Relaxed surfaces of SiAlCuTe4 (I-4)

Miller indices refer to the conventional cell with roughly a = 5.8 Å, c = 11.9 Å. A slab's termination, or an adsorbate's site, needn't be the most stable one. Unless it was free, the lattice is the bulk crystal's, which may come from another functional.

A (001) slab (6 Al, 6 Cu, 6 Si and 24 Te atoms), relaxed in r2SCAN+rVV10 with the first 24 atoms held:
42
Lattice="5.7682 0 0 0 11.5364 0 0 0 32.2352" pbc="T T F"
Te 1.57 1.413 11.734
Te 4.198 4.355 11.734
Te 1.57 7.181 11.734
Te 4.198 10.124 11.734
Cu 0 2.884 13.122
Cu 0 8.652 13.122
Te 4.297 1.314 14.509
Te 1.471 4.454 14.509
Te 4.297 7.082 14.509
Te 1.471 10.223 14.509
Si 0 0 16.118
Al 2.884 2.884 16.118
Si 0 5.768 16.118
Al 2.884 8.652 16.118
Te 1.314 1.471 17.726
Te 4.454 4.297 17.726
Te 1.314 7.239 17.726
Te 4.454 10.065 17.726
Cu 2.884 0 19.113
Cu 2.884 5.768 19.113
Te 4.355 1.57 20.501
Te 1.413 4.198 20.501
Te 4.355 7.339 20.501
Te 1.413 9.966 20.501
Cu 2.884 0 8.305
Te 4.503 1.742 8.519
Te 1.508 4.306 8.503
Te 4.261 7.231 8.503
Te 1.267 9.794 8.519
Al 0 0 10.13
Si 2.843 2.954 10.116
Al 0 5.768 10.1
Si 2.926 8.582 10.116
Al 0.045 0.076 22.116
Si 2.884 2.884 22.146
Al 5.724 5.692 22.116
Si 2.884 8.653 22.098
Te 1.485 1.527 23.735
Te 4.283 4.241 23.735
Te 1.72 7.012 23.714
Te 4.049 10.293 23.714
Cu 0 8.652 23.936

A (110) slab (8 Al, 8 Cu, 8 Si and 32 Te atoms), relaxed in r2SCAN+rVV10:
56
Lattice="8.1575 0 0 0 11.9835 0 0 0 30.7153" pbc="T T F"
Te 8.072 7.506 7.112
Te 4.246 7.557 7.224
Cu 2.017 8.477 7.891
Te 2.359 10.871 8.647
Te 6.474 10.45 8.824
Te 2.089 4.378 9.05
Si 4.127 5.953 9.105
Te 6.024 4.318 9.173
Al 8.077 5.97 9.152
Si 0.224 0.019 9.378
Al 4.401 11.16 10.317
Te 3.84 7.568 11.096
Cu 5.857 9.186 11.09
Cu 2.13 3.036 11.238
Te 8.129 1.643 11.271
Te 8.071 7.66 11.27
Te 4.27 1.579 11.424
Te 2.139 10.428 13.134
Te 6.184 4.417 13.225
Al 4.084 6.047 13.231
Si 8.119 6.079 13.256
Al 0.023 0.036 13.351
Si 4.071 0.107 13.45
Te 1.959 4.47 13.393
Te 6.03 10.422 13.357
Te 8.066 7.63 15.268
Te 4.211 7.676 15.312
Cu 2.044 9.051 15.306
Te 0.092 1.638 15.447
Te 3.947 1.684 15.403
Cu 6.113 3.059 15.409
Si 4.087 6.098 17.265
Te 6.198 10.462 17.322
Te 2.127 4.431 17.358
Al 8.135 6.027 17.365
Si 0.038 0.087 17.459
Al 4.073 0.055 17.484
Te 1.974 10.408 17.49
Te 6.019 4.436 17.581
Te 3.887 7.571 19.291
Te 0.086 1.668 19.445
Te 0.029 7.634 19.444
Cu 6.028 9.028 19.477
Te 4.318 1.576 19.619
Cu 2.3 3.194 19.625
Al 3.756 5.168 20.398
Si 7.934 6.011 21.338
Te 2.133 10.31 21.542
Si 4.03 11.944 21.611
Al 0.08 11.962 21.564
Te 6.069 10.37 21.665
Te 1.684 4.459 21.891
Te 5.798 4.879 22.068
Cu 6.141 2.485 22.825
Te 3.911 1.565 23.491
Te 0.085 1.515 23.603

A (001) slab (8 Al, 8 Cu, 8 Si and 32 Te atoms), relaxed in r2SCAN+rVV10 with the first 18 atoms held:
56
Lattice="5.7682 0 0 0 11.5364 0 0 0 38.2269" pbc="T T F"
Si 0 0 16.118
Al 2.884 2.884 16.118
Si 0 5.768 16.118
Al 2.884 8.652 16.118
Te 1.314 1.471 17.726
Te 4.454 4.297 17.726
Te 1.314 7.239 17.726
Te 4.454 10.065 17.726
Cu 2.884 0 19.113
Cu 2.884 5.768 19.113
Te 4.355 1.57 20.501
Te 1.413 4.198 20.501
Te 4.355 7.339 20.501
Te 1.413 9.966 20.501
Al 0 0 22.109
Si 2.884 2.884 22.109
Al 0 5.768 22.109
Si 2.884 8.652 22.109
Cu 2.884 0 8.326
Te 4.507 1.745 8.528
Te 1.509 4.315 8.516
Te 4.259 7.222 8.516
Te 1.262 9.792 8.528
Al 0 0 10.142
Si 2.866 2.981 10.129
Al 0 5.768 10.117
Si 2.902 8.555 10.128
Te 1.613 1.413 11.72
Te 4.155 10.124 11.72
Te 4.213 4.374 11.773
Te 1.555 7.163 11.773
Cu 0.022 2.87 13.112
Cu 5.746 8.666 13.112
Te 4.305 1.314 14.507
Te 1.475 4.451 14.511
Te 4.294 7.085 14.511
Te 1.464 10.222 14.507
Te 1.575 1.417 23.719
Te 4.205 4.355 23.717
Te 1.563 7.181 23.717
Te 4.193 10.12 23.719
Cu 0.02 2.899 25.114
Cu 5.748 8.638 25.114
Te 4.32 1.297 26.461
Te 1.511 4.466 26.499
Te 4.258 7.07 26.499
Te 1.448 10.24 26.461
Si 0 0 28.128
Al 2.861 2.787 28.09
Si 0 5.768 28.078
Al 2.907 8.75 28.09
Te 1.404 1.355 29.713
Te 4.607 4.125 29.696
Te 1.161 7.412 29.696
Te 4.364 10.181 29.713
Cu 2.884 5.768 29.908
